Relaxed surfaces of Ti7Mn8Sn5 (Cmcm)

Miller indices refer to the conventional cell with roughly a = 5.8 Å, b = 10.1 Å, c = 23.3 Å. A slab's termination, or an adsorbate's site, needn't be the most stable one. Unless it was free, the lattice is the bulk crystal's, which may come from another functional.

A (001) slab (16 Mn, 10 Sn and 14 Ti atoms, net moment 5.7 μB), relaxed in r2SCAN with the first 24 atoms held:
40
Lattice="5.7947 0 0 -2.7663 5.0917 0 0 0 35.8454" pbc="T T F"
Mn 1.532 0.785 12.046
Mn 3.07 3.371 12.046
Sn 0.159 3.352 12.074
Ti 4.599 0.711 12.167
Ti -1.571 4.381 14.277
Mn -0.042 1.72 14.398
Sn 2.869 1.74 14.37
Mn 1.497 4.307 14.398
Mn 4.42 0.817 16.719
Sn 0.053 3.415 16.701
Ti 1.434 0.827 16.752
Ti 2.986 3.437 16.752
Mn 0.014 1.708 19.094
Sn 2.926 1.706 19.094
Ti -1.442 4.304 19.094
Mn 1.534 4.264 19.094
Ti 1.434 0.827 21.436
Ti 2.986 3.437 21.436
Mn 4.42 0.817 21.469
Sn 0.053 3.415 21.486
Mn -0.042 1.72 23.79
Sn 2.869 1.74 23.818
Mn 1.497 4.307 23.79
Ti -1.571 4.381 23.91
Sn 0.065 3.408 7.185
Mn 1.453 0.823 7.405
Ti 4.376 0.844 7.379
Mn 2.999 3.423 7.405
Ti 0.043 1.658 9.651
Mn -1.352 4.251 9.713
Ti 1.592 4.262 9.651
Sn 2.979 1.675 9.782
Ti 4.586 0.719 26.069
Sn 0.135 3.366 26.088
Mn 1.548 0.833 26.164
Mn 3.035 3.334 26.164
Mn -1.552 4.369 28.283
Ti -0.051 1.806 28.483
Ti 1.417 4.275 28.483
Sn 2.877 1.735 28.656

A (001) slab (16 Mn, 10 Sn and 14 Ti atoms, net moment 5.9 μB), relaxed in r2SCAN with the first 24 atoms held:
40
Lattice="5.7947 0 0 -2.7663 5.0917 0 0 0 35.8843" pbc="T T F"
Mn 4.42 0.817 12.023
Sn 0.053 3.415 12.005
Ti 1.434 0.827 12.056
Ti 2.986 3.437 12.056
Mn 0.014 1.708 14.398
Sn 2.926 1.706 14.398
Ti -1.442 4.304 14.398
Mn 1.534 4.264 14.398
Ti 1.434 0.827 16.74
Ti 2.986 3.437 16.74
Mn 4.42 0.817 16.773
Sn 0.053 3.415 16.79
Mn -0.042 1.72 19.094
Sn 2.869 1.74 19.122
Mn 1.497 4.307 19.094
Ti -1.571 4.381 19.215
Ti 4.599 0.711 21.325
Mn 1.532 0.785 21.446
Sn 0.159 3.352 21.418
Mn 3.07 3.371 21.446
Sn 2.975 1.677 23.749
Ti 0.042 1.654 23.8
Mn -1.392 4.274 23.767
Ti 1.595 4.265 23.8
Sn 0.161 3.351 7.242
Mn 1.5 0.827 7.3
Mn 3.018 3.379 7.3
Ti 4.455 0.797 7.555
Ti -1.497 4.337 9.521
Mn -0.037 1.71 9.683
Sn 2.853 1.749 9.724
Mn 1.508 4.308 9.683
Sn 0.071 3.404 26.103
Ti 4.422 0.816 26.199
Mn 1.464 0.88 26.161
Mn 2.954 3.385 26.161
Ti 0.101 1.671 28.431
Mn -1.338 4.242 28.411
Ti 1.608 4.205 28.431
Sn 2.987 1.67 28.758
